Relaxed surfaces of SrRhOs3B4 (I-4)

Miller indices refer to the conventional cell with roughly a = 7.6 Å, c = 15.3 Å. A slab's termination, or an adsorbate's site, needn't be the most stable one. Unless it was free, the lattice is the bulk crystal's, which may come from another functional.

A (101) slab (32 B, 24 Os, 8 Rh and 8 Sr atoms), relaxed in r2SCAN with the first 27 atoms held:
72
Lattice="7.5591 0 0 -3.7795 8.4986 0 0 0 28.7525" pbc="T T F"
Os 0.883 3.069 12.211
Os 1.088 7.272 12.297
B -1.242 3.299 12.37
B -1.081 7.365 12.747
Sr 3.78 1.755 12.795
B 5.041 4.532 12.873
Rh 2.923 4.798 13.081
Os 1.107 0.487 13.151
B 6.492 0.079 13.349
B 2.614 6.821 13.902
Rh -2.683 6.344 14.118
Os -0.883 2.084 14.195
B 1.242 2.35 14.282
Sr 0 5.13 14.47
B -1.071 8.015 14.494
B 2.519 3.496 14.96
Rh 4.636 3.822 15.046
Os 1.084 8.092 14.959
Os 2.9 1.374 15.616
B 5.042 1.615 15.75
Rh 2.683 5.583 15.651
Sr 0 0.021 16.153
B 4.945 5.699 16.161
B -1.241 2.837 16.345
Os 0.88 3.094 16.464
Os -1.084 7.309 16.535
B 1.071 6.892 16.755
Sr -0.276 8.442 7.537
B 2.972 3 7.957
Os 4.885 2.752 8.373
B 2.619 6.797 8.418
Rh -2.816 7.078 8.599
Sr 0.14 3.514 8.794
Os 3.081 4.812 8.902
Rh 6.422 0.333 8.95
B 5.145 4.87 9.087
B 1.136 0.536 9.39
B -1.124 6.136 9.605
Os 1.006 6.454 9.736
Os 2.559 2.189 9.867
B 4.767 1.637 10.067
B 1.119 8.429 10.515
Os -1.043 8.027 10.662
Os 4.675 3.714 10.844
B 2.494 4.086 10.9
B 1.043 1.205 11.143
Sr 3.834 6.828 11.212
Os 6.466 1.312 11.561
B 1.239 5.234 11.577
Os -0.849 5.45 11.633
B 1.069 5.098 17.339
Os -1.091 4.71 17.531
Os 4.651 0.362 17.581
B 2.539 0.672 17.644
Sr 3.769 3.436 17.692
B -2.743 6.298 17.846
B 1.277 1.958 18.294
Os 2.568 6.474 18.321
Os -0.783 2.125 18.502
Os -2.869 8.219 18.87
B 6.339 0.029 19.036
Os 1.169 4.017 19.169
B 5.059 1.139 19.595
Rh 2.912 1.581 19.615
B -1.03 4.037 19.568
Os 4.726 5.435 19.768
Sr -0.089 6.915 20.149
B 2.526 5.417 20.195
B 3.186 3.757 20.342
Rh 5.051 2.906 20.595
B -2.789 7.284 20.691
Os 2.826 7.408 20.791

A (112) slab (48 B, 36 Os, 12 Rh and 12 Sr atoms), relaxed in r2SCAN with the first 44 atoms held:
108
Lattice="9.3011 0 0 0 10.6902 0 0 0 28.5448" pbc="T T F"
B 4.714 7.894 11.932
B 0.04 0.068 12.017
Sr 3.09 0 12.062
Sr 7.772 2.673 12.084
Sr 3.139 5.345 12.096
Sr 7.759 8.018 12.074
B 6.169 0.114 12.217
B 1.529 7.882 12.215
Os 1.612 2.831 12.57
Rh 6.268 5.175 12.606
B 0.648 1.039 13.461
B 5.242 7.061 13.49
B 3.52 2.796 13.633
B 5.165 3.629 13.601
B 8.242 5.278 13.583
Os 5.541 9.298 13.603
Os 0.89 9.406 13.606
Os 7.802 0.147 13.669
B 0.506 4.306 13.664
Os 3.149 7.873 13.672
Os 5.372 1.392 13.844
Os 0.724 6.629 13.842
Os 2.445 1.265 14.681
Rh 7.083 6.726 14.657
Os 9.296 2.514 14.874
Rh 6.887 3.964 14.936
Os 2.263 4.08 14.941
Rh 4.68 5.515 14.866
B 8.934 8.153 14.916
B 7.299 9.048 14.879
B 2.654 9.668 14.856
B 4.281 10.577 14.905
B 7.169 1.642 15.065
B 2.499 6.368 15.078
Os 1.553 8.162 15.945
Os 6.202 10.543 15.948
B 1.643 2.549 16.306
Sr 4.687 2.673 16.449
Sr 0.019 5.345 16.436
B 6.27 5.413 16.391
Sr 0.067 0 16.47
Sr 4.7 8.018 16.458
B 7.759 2.537 16.59
B 3.097 5.459 16.591
Sr 1.614 2.736 7.531
Sr 1.516 8.095 7.568
B 4.616 2.523 8.205
B 0.022 5.449 8.195
Os 4.619 8.123 8.311
Rh 9.205 10.62 8.307
B 8.315 1.768 9.122
B 3.73 6.339 9.067
B 1.882 10.617 9.186
Os 8.579 3.92 9.33
Os 4.042 4.161 9.272
B 6.565 8.168 9.28
B 8.179 9.096 9.335
B 3.509 9.607 9.332
Os 3.734 1.171 9.447
Os 6.267 2.419 9.387
Os 1.667 5.491 9.378
Os 8.373 6.812 9.425
Rh 0.855 1.435 10.236
Os 5.558 6.546 10.226
B 5.853 4.289 10.363
Rh 7.727 0.171 10.537
B 2.701 2.825 10.494
B 1.051 3.679 10.506
B 7.356 5.302 10.543
Os 3.067 7.832 10.497
Rh 0.651 9.309 10.541
Os 5.313 9.422 10.51
B 0.959 7.049 10.634
B 5.571 0.95 10.698
Os 4.616 2.784 11.503
Os 9.293 5.27 11.516
Os 7.823 8.118 16.974
Rh 3.213 10.543 16.955
B 2.169 1.8 17.89
B 6.871 6.308 17.868
Os 0.107 2.478 18.009
Os 2.509 3.969 18.032
Os 7.164 4.052 18.026
Os 4.75 5.548 18.015
B 0.451 8.084 17.991
B 1.988 9.046 18.045
B 6.725 9.688 18.028
B 5.157 10.641 17.975
Os 6.934 1.261 18.294
Os 2.26 6.825 18.339
Rh 1.544 0.257 19.15
Rh 4.062 1.496 19.08
Os 8.735 6.542 19.079
Os 6.138 7.848 19.131
B 4.352 3.798 19.202
B 8.993 4.238 19.181
Rh 3.752 9.235 19.24
Os 8.49 9.476 19.185
B 1.256 5.197 19.291
B 8.757 0.944 19.442
B 5.961 2.836 19.366
B 4.099 7.048 19.457
Os 3.211 5.256 20.226
B 3.195 0.134 20.309
Os 7.931 2.74 20.252
B 7.794 7.917 20.303
Sr 6.297 5.28 21.013
Sr 6.124 10.613 21.022

A (001) slab (32 B, 24 Os, 8 Rh and 8 Sr atoms), relaxed in r2SCAN:
72
Lattice="7.5591 0 0 0 7.5591 0 0 0 30.6075" pbc="T T F"
Sr 3.78 0 7.463
Rh 6.768 1.115 8.732
Rh 0.791 6.444 8.732
B 1.323 0.963 8.886
Os 2.98 2.61 8.895
Os 4.579 4.95 8.895
B 6.236 6.596 8.886
B 5.055 2.776 9.122
B 2.504 4.783 9.122
B 2.546 1.016 10.326
B 6.409 2.557 10.282
B 1.15 5.002 10.282
B 5.014 6.543 10.326
Os 4.644 1.112 10.549
Os 0.937 2.81 10.474
Os 6.622 4.749 10.474
Os 2.915 6.447 10.549
Sr 0 0 11.456
Sr 3.78 3.78 11.66
Os 6.518 2.871 12.423
Os 1.041 4.688 12.423
Os 2.682 0.881 12.467
Os 4.877 6.678 12.467
B 1.119 2.546 12.661
B 6.44 5.013 12.661
B 4.859 1.235 12.757
B 2.7 6.324 12.757
B 1.033 1.266 14.042
B 6.526 6.293 14.042
B 5.008 2.519 14.065
B 2.551 5.04 14.065
Os 6.449 0.86 14.366
Rh 2.671 2.922 14.385
Rh 4.888 4.637 14.385
Os 1.11 6.699 14.366
Sr 3.78 0 15.314
Sr 0 3.78 15.294
Os 0.86 1.11 16.242
Rh 4.637 2.671 16.222
Rh 2.922 4.888 16.222
Os 6.699 6.449 16.242
B 2.519 2.551 16.542
B 5.04 5.008 16.542
B 6.293 1.033 16.565
B 1.266 6.526 16.565
B 5.013 1.119 17.946
B 1.235 2.7 17.851
B 6.324 4.859 17.851
B 2.546 6.44 17.946
Os 6.678 2.682 18.141
Os 0.881 4.877 18.141
Os 2.871 1.041 18.185
Os 4.688 6.518 18.185
Sr 3.78 3.78 18.947
Sr 0 0 19.151
Os 4.749 0.937 20.134
Os 1.112 2.915 20.059
Os 6.447 4.644 20.059
Os 2.81 6.622 20.134
B 2.557 1.15 20.325
B 6.543 2.546 20.282
B 1.016 5.014 20.282
B 5.002 6.409 20.325
B 2.776 2.504 21.485
B 4.783 5.055 21.485
B 6.596 1.323 21.721
Os 4.95 2.98 21.712
Os 2.61 4.579 21.712
B 0.963 6.236 21.721
Rh 1.115 0.791 21.875
Rh 6.444 6.768 21.875
Sr 0 3.78 23.144

A (100) slab (48 B, 36 Os, 12 Rh and 12 Sr atoms), relaxed in r2SCAN with the first 40 atoms held:
108
Lattice="7.5591 0 0 0 15.2239 0 0 0 26.7386" pbc="T T F"
Sr 0 0.008 11.48
Sr 3.78 3.836 11.48
Sr 0 7.604 11.48
Sr 3.78 11.388 11.48
Rh 2.683 8.535 12.336
Os 4.868 0.944 12.36
Os 1.107 2.859 12.363
Os 6.475 10.474 12.359
B 1.242 5.03 12.547
Os 6.676 4.753 12.587
B 2.519 6.358 12.645
Rh 4.636 6.689 12.576
Os 0.88 12.361 12.563
B 6.297 12.637 12.55
B 5.021 13.996 12.56
Os 2.899 14.28 12.568
B 2.699 1.228 12.721
B 6.492 2.581 12.722
B 4.945 8.866 12.741
B 1.071 10.199 12.742
B 6.394 1.254 13.998
B 2.709 2.587 13.997
B 1.081 8.839 14.018
B 4.847 10.193 14.017
B 1.261 13.97 14.094
Os 2.9 4.75 14.175
B 5.042 5.025 14.188
B 6.318 6.384 14.178
Os 0.88 6.668 14.171
Os 4.663 12.365 14.152
B 2.537 12.642 14.192
Rh 6.703 14.301 14.162
Rh 1.097 0.923 14.403
Os 4.863 2.862 14.379
Os 6.471 8.556 14.379
Os 2.672 10.47 14.376
Sr 0 3.776 15.259
Sr 3.78 7.62 15.259
Sr 0 11.448 15.259
Sr 3.78 15.216 15.259
Sr 3.667 0.127 7.465
Sr 3.796 7.76 7.466
Rh 6.494 0.819 8.733
B 1.091 1.242 8.743
Os 0.96 8.415 8.749
Os 2.497 2.897 8.814
B 6.373 8.721 8.808
Os 5.012 10.534 8.779
Os 4.683 4.758 8.934
B 2.581 5.048 8.945
B 1.176 6.386 8.95
Os 6.535 6.564 8.94
Rh 0.978 14.336 8.936
B 4.611 2.592 9.029
Os 2.865 12.383 9.017
B 4.995 12.64 8.995
B 2.938 10.22 9.057
B 6.41 14.032 9.081
B 6.625 10.139 10.109
B 4.922 1.168 10.202
B 0.909 2.58 10.211
B 2.552 8.792 10.185
Os 0.83 4.726 10.297
Os 6.727 12.305 10.305
Os 4.603 14.269 10.349
B 5.017 6.394 10.441
Rh 2.926 6.698 10.371
B 6.273 5.005 10.517
B 1.287 12.635 10.492
B 2.504 14.044 10.469
Os 2.76 0.994 10.586
Os 6.381 2.855 10.562
Rh 4.867 8.542 10.63
Os 1.145 10.459 10.552
Rh 6.45 0.933 16.118
Os 2.659 2.862 16.185
B 2.484 5.032 16.238
Os 1.021 8.608 16.168
Os 4.941 10.49 16.167
B 5.082 12.645 16.24
B 1.283 6.453 16.287
B 6.302 14.038 16.306
Os 4.609 4.725 16.374
Os 6.741 6.665 16.429
Os 2.946 12.344 16.416
Rh 0.823 14.296 16.429
B 4.824 2.587 16.513
B 6.442 8.792 16.549
B 2.869 10.209 16.481
B 1.142 1.2 16.587
B 0.999 2.641 17.73
Os 0.958 4.743 17.724
B 6.363 4.981 17.722
B 4.951 6.398 17.675
B 1.168 12.566 17.707
Rh 2.858 6.717 17.82
B 6.523 10.219 17.775
Os 6.645 12.279 17.839
B 2.604 13.972 17.771
Os 4.753 14.201 17.764
B 4.606 1.239 17.873
Os 6.34 2.92 17.931
Os 1.309 10.425 17.87
Rh 4.95 8.453 18.041
B 2.919 8.932 18.02
Os 2.592 0.775 18.071
Sr 3.622 3.647 19.299
Sr 4.04 11.284 19.335

A (123) slab (64 B, 48 Os, 16 Rh and 16 Sr atoms), relaxed in r2SCAN with the first 55 atoms held:
144
Lattice="9.3011 0 0 -3.0717 16.6212 0 0 0 27.2678" pbc="T T F"
Os 7.775 5.174 11.502
B -0.853 11.973 11.596
B 4.145 0.851 11.727
Os 6.238 0.02 11.766
Sr 1.615 5.455 11.93
Os 3.87 12.437 11.867
Os 6.321 11.182 12.01
Rh 3.12 2.904 12.085
Os 5.426 15.18 12.233
Os 0.774 15.285 12.207
Rh -0.571 9.766 12.331
Os 4.053 9.653 12.357
Os 4.762 5.451 12.463
Os -1.487 13.782 12.548
Sr 6.248 2.874 12.621
Os 0.943 12.535 12.708
B 3.817 7.41 12.827
Rh 1.635 8.288 12.807
B 5.668 12.976 12.984
Os 0.114 3.153 13.086
B 7.858 0.395 13.174
Sr 1.629 0.301 13.345
Rh -0.767 7.175 13.327
B 2.796 11.236 13.28
B 4.673 0.458 13.45
B 6.683 5.73 13.453
B 1.151 10.441 13.531
B 5.81 9.772 13.648
B 8.317 4.877 13.724
B 3.661 4.285 13.91
B 0.147 14.197 13.941
B 7.375 8.855 13.983
B 2.034 3.395 14.102
Os 5.592 7.483 14.088
Sr 3.225 14.347 14.061
B 6.276 14.294 14.122
Os 4.703 11.482 14.316
B 8.448 1.659 14.409
B 1.074 7.159 14.541
Os 3.167 6.327 14.579
Os 3.87 2.124 14.68
Sr -1.456 11.763 14.743
Os 6.321 0.869 14.823
Rh 0.048 9.212 14.898
Os 5.426 4.866 15.046
Os 0.774 4.971 15.021
Rh 5.658 16.074 15.145
Os 0.981 15.961 15.171
Os 1.691 11.759 15.276
Os 7.814 3.469 15.362
Sr 3.177 9.181 15.434
Os 0.943 2.222 15.521
B 0.745 13.718 15.64
Rh -1.436 14.596 15.62
B 5.668 2.663 15.798
Sr 5.689 13.037 7.465
Rh 2.22 10.888 7.923
Sr 0.241 1.649 8.085
B 0.484 9.63 8.134
B 7.796 4.469 8.228
B 2.061 8.864 8.319
B -0.906 13.439 8.381
B 1.057 12.567 8.547
B 5.153 7.272 8.569
B 6.353 8.474 8.641
Os -0.667 11.333 8.561
Sr 1.686 15.786 8.712
B 3.227 1.744 8.844
B 4.12 11.181 8.909
B 2.13 5.473 9.04
Os -1.858 15.144 9.023
Os 6.88 6.13 9.064
Os 3.912 8.814 9.209
Os 0.129 4.922 9.33
Os -0.959 8.752 9.318
Os 6.135 10.475 9.254
Rh 2.98 13.063 9.31
Rh 2.573 3.487 9.574
Os 7.154 3.246 9.69
Os 1.548 7.402 9.689
Os 4.933 15.653 9.652
Os 3.993 6.114 9.768
B 6.939 1.007 9.908
Rh 4.798 1.949 10.092
B -0.599 6.715 10.131
Os 0.067 13.479 10.26
B -1.406 10.644 10.428
Rh 2.292 0.813 10.474
B 5.864 4.908 10.46
Sr 1.633 10.551 10.629
B 4.3 4.047 10.705
B 4.648 10.828 10.706
B -0.385 3.416 10.845
B -2.621 16.012 10.818
B 3.269 7.799 10.998
B 3.675 14.577 11.018
B -0.986 15.19 10.957
B 1.185 2.539 11.133
Os 8.683 1.191 11.181
B 0.072 8.025 11.236
B 2.024 13.743 11.258
Sr 6.306 8.014 11.353
B 2.739 0.8 15.837
B 4.799 6.714 15.908
Os 6.373 9.486 15.924
Sr 7.868 6.647 16.007
B 1.594 6.809 16.207
B 2.844 16.09 16.221
B 3.589 12.081 16.284
Rh 5.444 13.441 16.28
B 1.153 0.09 16.418
B 5.166 11.175 16.607
B 0.1 3.891 16.712
B 0.623 10.475 16.694
B 6.338 4.051 16.861
B 4.578 15.262 16.933
B -0.965 9.753 17.027
Os 2.445 13.798 17.044
B 5.472 7.967 17.131
Os 4.738 1.084 17.214
Os 0.008 12.5 17.265
B -1.982 13.438 17.417
Os 3.325 7.107 17.455
B 1.51 3.266 17.567
Os 0.794 8.33 17.589
Os 2.324 1.382 17.739
Os 1.166 5.444 17.687
Rh 5.721 5.944 17.762
Os 2.332 11.015 17.767
Os 6.964 11.305 17.78
Rh -2.824 15.436 17.756
Sr 8.095 1.625 18.118
Rh 7.9 4.582 18.129
Os 4.692 9.611 18.108
Os 3.1 15.913 18.215
Os 7.288 8.422 18.336
B 2.69 8.941 18.26
B -0.272 6.835 18.573
B 1.558 12.713 18.571
Sr 3.948 3.965 18.804
B 7.379 6.374 18.916
Sr -0.009 15.203 19.045
B 6.317 10.013 19.23
Sr 4.644 12.844 19.254
